Relaxed surfaces of GeSi2S6 (I-42d)

Miller indices refer to the conventional cell with roughly a = 5.5 Å, c = 26.4 Å. A slab's termination, or an adsorbate's site, needn't be the most stable one. Unless it was free, the lattice is the bulk crystal's, which may come from another functional.

A (100) slab (8 Ge, 48 S and 16 Si atoms), relaxed in r2SCAN+rVV10 with the first 24 atoms held:
72
Lattice="5.4923 0 0 0 26.5269 0 0 0 24.8845" pbc="T T F"
Si 0 2.238 11.069
Si 2.746 4.394 11.069
Si 0 11.026 11.069
Ge 2.746 13.263 11.069
Ge 0 19.895 11.069
Si 2.746 22.133 11.069
S 1.373 3.316 12.307
S 1.325 12.109 12.337
S 1.421 21.05 12.337
S 4.225 1.155 12.394
S 4.014 5.477 12.394
S 4.254 9.948 12.442
S 3.984 23.211 12.442
S 1.325 7.786 12.548
S 4.014 14.418 12.49
S 4.225 18.74 12.49
S 1.421 25.372 12.548
S 1.373 16.579 12.577
Ge 0 0 13.815
Ge 2.746 6.632 13.815
Si 0 8.869 13.815
Si 2.746 15.501 13.815
Si 0 17.658 13.815
Si 2.746 24.289 13.815
S 4.032 15.573 6.591
S 4.15 17.683 6.63
S 3.984 23.091 6.869
S 1.218 7.653 7.131
S 1.414 25.293 7.085
S 1.337 16.561 7.316
Ge 3.043 6.261 8.04
Si 2.897 24.07 8.174
Si 2.86 15.678 8.424
Si 5.354 17.52 8.436
Ge 0.258 26.041 8.734
Si 0.287 8.4 8.777
S 1.64 14.221 9.402
S 1.12 18.926 9.416
S 3.975 7.922 9.554
S 3.87 25.531 9.574
S 1.282 1.192 9.687
S 1.568 5.472 9.704
S 1.305 9.99 9.679
S 1.545 23.226 9.674
S 4.116 3.288 9.826
S 4.202 12.109 9.803
S 4.064 21.059 9.814
S 4.105 16.585 9.883
S 4.134 3.321 15.001
S 4.175 7.796 15.07
S 4.123 16.552 15.058
S 4.036 25.372 15.081
S 1.201 9.962 15.21
S 1.464 14.455 15.198
S 1.178 18.736 15.181
S 1.441 23.254 15.205
S 4.368 12.267 15.31
S 4.263 21.185 15.33
S 1.106 0.958 15.483
S 1.626 5.663 15.468
Si 2.459 21.663 16.108
Ge 2.488 12.777 16.151
Si 2.884 4.256 16.448
Si 5.378 2.415 16.46
Si 5.342 10.806 16.71
Ge 5.195 19.525 16.844
S 1.409 3.298 17.568
S 1.332 12.029 17.8
S 1.528 20.916 17.754
S 4.255 9.828 18.015
S 4.206 2.31 18.294
S 4.089 4.419 18.255

A (100) slab (8 Ge, 48 S and 16 Si atoms), relaxed in r2SCAN+rVV10 with the first 24 atoms held:
72
Lattice="5.4923 0 0 0 26.5269 0 0 0 24.9808" pbc="T T F"
Si 0 2.238 11.117
Si 2.746 4.394 11.117
Si 0 11.026 11.117
Ge 2.746 13.263 11.117
Ge 0 19.895 11.117
Si 2.746 22.133 11.117
S 4.225 1.155 12.442
S 1.373 3.316 12.356
S 4.014 5.477 12.442
S 1.325 12.109 12.385
S 1.421 21.05 12.385
S 4.254 9.948 12.49
S 4.014 14.418 12.539
S 4.225 18.74 12.539
S 3.984 23.211 12.49
S 1.325 7.786 12.596
S 1.373 16.579 12.625
S 1.421 25.372 12.596
Ge 0 0 13.863
Ge 2.746 6.632 13.863
Si 0 8.869 13.863
Si 2.746 15.501 13.863
Si 0 17.658 13.863
Si 2.746 24.289 13.863
S 3.964 5.266 6.767
S 4.001 14.186 6.923
S 3.984 23.105 6.924
S 1.408 25.291 7.133
S 1.282 7.703 7.152
S 1.38 16.485 7.152
Ge 2.917 6.328 8.147
Si 2.933 15.247 8.167
Si 2.9 24.087 8.227
Si 0.283 8.423 8.776
Si 0.341 17.156 8.793
Ge 0.24 26.081 8.752
S 3.972 16.743 9.519
S 3.973 7.921 9.562
S 1.308 18.796 9.64
S 3.871 25.542 9.627
S 1.28 1.208 9.726
S 1.54 5.475 9.749
S 1.282 10.003 9.707
S 1.546 14.434 9.653
S 1.553 23.2 9.716
S 4.182 12.101 9.841
S 4.089 21.048 9.843
S 4.126 3.304 9.878
S 4.15 7.785 15.137
S 4.113 16.568 15.103
S 4.056 25.365 15.139
S 1.206 18.739 15.232
S 1.201 1.171 15.328
S 1.438 5.533 15.34
S 1.193 9.936 15.265
S 1.466 14.472 15.255
S 1.464 23.267 15.273
S 4.368 12.279 15.354
S 4.266 21.184 15.418
S 4.266 3.48 15.462
Si 2.405 3.893 16.188
Ge 2.506 12.818 16.228
Si 2.463 21.686 16.205
Si 5.306 1.984 16.814
Si 5.339 10.823 16.754
Ge 5.322 19.591 16.834
S 1.366 3.222 17.829
S 1.338 12.028 17.848
S 1.465 20.966 17.828
S 4.237 0.923 18.058
S 4.254 9.842 18.057
S 4.274 18.529 18.214

A (110) slab (6 Ge, 36 S and 12 Si atoms), relaxed in r2SCAN+rVV10:
54
Lattice="7.7672 0 0 -3.8836 13.2634 0 0 0 27.2755" pbc="T T F"
S 3.102 10.984 7.254
S 3.727 1.562 8
Ge 5.366 7.241 8.517
S 0.23 1.179 8.795
S 3.891 9.719 8.83
S 3.865 5.534 8.854
S 0.134 9.846 8.852
Si 2.04 10.749 9.042
Si 2.177 1.978 9.097
S 1.852 12.242 10.515
Ge 7.695 0.044 10.692
S 1.994 3.369 10.659
Si 3.846 4.492 10.693
S -1.858 7.636 10.712
Si -0.112 8.81 10.736
S 5.687 3.389 10.8
S 1.742 7.749 10.785
S -2.057 12.145 10.806
S -0.132 9.99 12.524
S -0.172 1.197 12.594
Si 5.774 2.308 12.641
S 3.811 5.523 12.566
Si -1.986 11.047 12.638
S 3.945 1.213 12.686
Ge 1.908 6.654 12.71
S 0.003 5.507 12.818
S 3.936 9.968 12.752
S 5.878 3.337 14.523
S -1.939 12.139 14.457
Ge 3.85 0.022 14.565
Si -0.044 4.415 14.637
S 2.003 7.845 14.59
Si 3.832 8.939 14.634
S -2.114 7.828 14.682
S 1.869 12.155 14.709
S 1.81 3.358 14.751
S 3.684 1.117 16.491
Si 1.83 2.178 16.539
S -0.115 5.514 16.469
S 3.745 10.021 16.475
S 0.083 1.005 16.564
Ge 5.753 6.676 16.584
S 0.052 10.001 16.616
Si 1.904 11.124 16.583
S 3.794 5.61 16.76
Si 3.982 4.117 18.234
Si 0.236 8.61 18.179
S 5.833 3.087 18.446
S 2.076 3.214 18.424
S 1.923 12.166 18.421
S -1.712 7.811 18.48
Ge 7.308 0.609 18.759
S 1.786 8.194 19.276
S 5.044 4.352 20.021

A (001) slab (4 Ge, 24 S and 8 Si atoms), relaxed in r2SCAN+rVV10 with the first 14 atoms held:
36
Lattice="5.4923 0 0 0 10.9845 0 0 0 27.1634" pbc="T T F"
Si 2.746 2.746 11.344
Si 2.746 8.238 11.344
S 4.014 1.421 12.427
S 1.478 4.071 12.427
S 4.014 6.913 12.427
S 1.478 9.563 12.427
Ge 2.746 0 13.582
Ge 2.746 5.492 13.582
S 1.325 1.268 14.736
S 4.167 4.225 14.736
S 1.325 6.76 14.736
S 4.167 9.717 14.736
Si 0 0 15.819
Si 0 5.492 15.819
Ge 4.253 10.416 7.672
S 4.424 1.746 7.772
S 0.943 9.491 7.941
S 0.775 4.729 8.025
S 4.786 6.212 8.01
Si 5.437 3.011 9.128
Si 0.167 7.907 9.081
S 1.413 1.701 10.035
S 4.221 9.244 10.115
S 1.515 6.866 10.326
S 4.111 4.07 10.418
S 4.211 1.287 16.942
S 1.197 4.028 16.85
S 4.243 6.846 16.901
S 1.226 9.607 16.916
Si 5.387 8.307 17.944
Si 5.441 2.636 18.044
S 1.531 1.781 19.105
S 4.361 3.977 19.263
Ge 2.094 4.028 19.513
S 4.261 9.02 19.553
S 0.584 7.849 19.862

A (116) slab (8 Ge, 48 S and 16 Si atoms), relaxed in r2SCAN+rVV10 with the first 24 atoms held:
72
Lattice="7.7672 0 0 0 17.6539 0 0 0 25.4973" pbc="T T F"
Ge 0 0 10.595
Si 1.942 2.963 10.613
Si 0 5.864 10.577
Ge 1.942 8.827 10.595
Si 0 11.79 10.613
Si 1.942 14.691 10.577
S 2.037 2.554 12.712
S 7.727 5.468 12.669
S 7.672 11.381 12.712
S 1.982 14.295 12.669
S 3.924 5.325 12.832
S 2.05 8.44 12.786
S 5.717 8.386 12.846
S 5.785 14.152 12.832
S 3.992 17.213 12.846
S 7.659 17.267 12.786
S 5.73 2.428 12.855
S 3.979 11.255 12.855
Si 5.825 0.4 13.531
Si 3.884 3.301 13.495
Ge 5.825 6.264 13.513
Si 3.884 9.227 13.531
Si 5.825 12.128 13.495
Ge 3.884 15.091 13.513
S 7.672 4.703 6.789
S 2.037 13.53 6.789
S 4.066 4.821 7.026
S 5.643 13.648 7.026
S 5.937 7.591 7.055
S 3.772 16.417 7.055
S 5.778 1.655 7.247
S 3.931 10.482 7.247
Ge 3.524 2.614 7.43
Ge 6.185 11.441 7.43
Si 6.001 5.408 7.669
Si 3.708 14.235 7.669
Si 4.493 8.687 8.015
Si 5.216 17.514 8.015
S 3.738 7.774 9.723
S 5.971 16.601 9.723
S 3.719 2.229 9.845
S 5.923 5.168 9.831
S 5.99 11.056 9.845
S 3.786 13.995 9.831
S 0.048 7.901 9.949
S 1.894 16.728 9.949
S 0.068 2.129 9.961
S 1.845 4.992 9.972
S 1.874 10.956 9.961
S 0.096 13.819 9.972
Ge 1.476 3.642 15.387
S 0.148 8.785 15.362
Ge 0.466 12.469 15.387
S 1.794 17.612 15.362
S 5.916 0.03 15.644
S 3.622 2.943 15.563
S 3.793 8.857 15.644
S 6.087 11.77 15.563
S 5.999 5.885 15.735
S 3.71 14.712 15.735
S 1.857 5.788 15.881
S 0.085 14.615 15.881
Si 0.044 6.845 16.273
Si 1.898 15.672 16.273
Si 0.08 0.558 16.434
Si 1.862 9.385 16.434
S 0.122 2.651 16.887
S 1.82 11.478 16.887
S 1.91 8.214 18.275
S 0.031 17.041 18.275
S 0.016 7.355 18.364
S 1.926 16.182 18.364

A (110) slab (6 Ge, 36 S and 12 Si atoms), relaxed in r2SCAN+rVV10:
54
Lattice="7.7672 0 0 -3.8836 13.2634 0 0 0 23.8262" pbc="T T F"
S 6.019 3.687 6.346
S 2.097 8.127 6.295
S -1.87 12.395 6.263
S -2.147 7.76 7.086
S 1.793 3.303 7.152
S 1.811 12.092 7.164
Si 3.67 8.553 7.349
Si -0.165 4.109 7.384
Ge -0.255 12.893 7.363
S 3.856 1.192 8.903
S 0.082 5.592 8.856
S 3.856 9.986 8.89
S 0.159 1.121 9.01
Si 1.988 2.218 8.985
Ge -1.891 6.623 8.988
Si 1.971 11.002 8.983
S 3.98 5.456 9.085
S 0.135 9.902 9.08
S 2.054 3.318 10.826
S 1.991 12.103 10.816
Ge 0.003 -0.001 10.93
Si 3.894 4.402 10.934
S -1.824 7.787 10.894
Si 0.006 8.87 10.95
S 5.743 3.327 11.035
S 1.847 7.8 11.005
S -1.973 12.116 11.058
S -0.095 1.168 12.821
S 3.853 5.485 12.768
S -0.083 9.959 12.791
S 4.001 1.156 12.932
Si 5.831 2.238 12.876
Ge 1.945 6.63 12.897
Si -1.931 11.034 12.893
S 0.049 5.472 13.01
S 3.996 9.949 13
S 5.96 3.27 14.747
S -1.846 12.088 14.741
Si 0.029 4.37 14.843
S 2.101 7.752 14.816
Si 3.93 8.85 14.842
Ge 0.05 13.255 14.839
S 1.914 3.354 14.936
S -1.97 7.824 14.923
S 2.023 12.224 14.97
Si 1.776 10.741 16.442
Si 1.728 1.921 16.478
Ge 5.57 6.261 16.463
S 3.678 1.128 16.74
S -0.131 5.46 16.662
S 3.735 9.935 16.674
S 0.156 1.495 17.531
S 0.194 10.318 17.48
S 3.955 5.764 17.563

A (001) slab (2 Ge, 12 S and 4 Si atoms), relaxed in r2SCAN+rVV10:
18
Lattice="5.4923 0 0 0 5.4923 0 0 0 27.1634" pbc="T T F"
S 3.798 1.358 6.673
Si 3.054 2.347 8.168
S 1.258 1.548 8.927
S 3.942 3.999 9.158
Ge 0.019 2.835 10.26
S 4.24 1.394 11.417
S 1.283 4.246 11.413
Si 5.489 0.058 12.502
S 1.373 1.293 13.582
S 4.119 4.309 13.582
Si 2.749 0.058 14.661
S 3.998 1.394 15.746
S 1.463 4.246 15.75
Ge 2.727 2.835 16.903
S 4.297 3.999 18.005
S 1.489 1.548 18.236
Si 5.185 2.347 18.995
S 4.44 1.358 20.491

A (110) slab (10 Ge, 60 S and 20 Si atoms), relaxed in r2SCAN+rVV10 with the first 36 atoms held:
90
Lattice="7.7672 0 0 -3.8836 13.2634 0 0 0 35.0427" pbc="T T F"
S 5.921 3.316 14.513
S -1.901 12.109 14.5
Ge 3.884 0 14.609
Si 0 4.394 14.609
S -2.05 7.786 14.649
S 2.05 7.786 14.568
Si 3.884 8.869 14.609
S 1.846 3.316 14.704
S 1.901 12.109 14.717
S -0.04 5.477 16.442
S 3.775 1.155 16.51
S 3.788 9.948 16.455
S 0.109 1.155 16.591
Si 1.942 2.238 16.55
Ge -1.942 6.632 16.55
S 0.095 9.948 16.646
Si 1.942 11.026 16.55
S 3.924 5.477 16.659
S 2.037 3.316 18.397
S 1.982 12.109 18.384
Ge 0 0 18.492
Si 3.884 4.394 18.492
S -1.833 7.786 18.452
S 1.833 7.786 18.533
Si 0 8.869 18.492
S 5.73 3.316 18.588
S -1.982 12.109 18.601
S 3.843 5.477 20.326
S -0.095 9.948 20.339
S -0.109 1.155 20.394
Si 5.825 2.238 20.434
Ge 1.942 6.632 20.434
Si -1.942 11.026 20.434
S 3.992 1.155 20.475
S 0.04 5.477 20.543
S 3.979 9.948 20.529
S 3.116 10.964 7.241
S 3.771 1.516 7.986
Ge 5.413 7.21 8.515
S 0.278 1.121 8.796
S 3.92 5.492 8.841
S 3.929 9.707 8.813
S 0.162 9.835 8.857
Si 2.074 10.727 9.041
Si 2.223 1.927 9.089
S 1.895 12.207 10.527
S 2.04 3.324 10.647
Ge 7.739 0.005 10.702
Si 3.892 4.445 10.677
S -1.827 7.622 10.712
Si -0.079 8.794 10.738
S 5.723 3.33 10.792
S 1.777 7.732 10.767
S -2.006 12.12 10.836
S 3.852 5.486 12.543
S -0.089 9.962 12.538
S -0.13 1.163 12.598
Si 5.812 2.268 12.646
S 3.988 1.163 12.709
Ge 1.949 6.616 12.679
Si -1.939 11.025 12.668
S 0.044 5.47 12.781
S 3.979 9.95 12.759
S 5.92 3.319 22.284
S 2.046 7.795 22.334
S -1.898 12.102 22.262
Si 0.003 4.393 22.375
S -2.072 7.794 22.444
Si 3.87 8.9 22.397
Ge 0.007 13.248 22.364
S 1.853 3.33 22.505
S 1.911 12.118 22.499
S -0.064 5.488 24.207
S 0.114 0.99 24.331
S 3.719 1.101 24.276
Si 1.863 2.162 24.304
Ge 5.798 6.637 24.341
S 3.781 9.961 24.251
S 0.098 9.955 24.396
Si 1.95 11.077 24.366
S 3.837 5.575 24.515
Si 4.016 4.095 26.002
Si 0.282 8.559 25.954
S 5.871 3.075 26.23
S 2.104 3.204 26.185
S -1.664 7.753 26.247
S 1.978 12.124 26.202
Ge 7.355 0.579 26.528
S 1.829 8.148 27.057
S 5.058 4.332 27.801
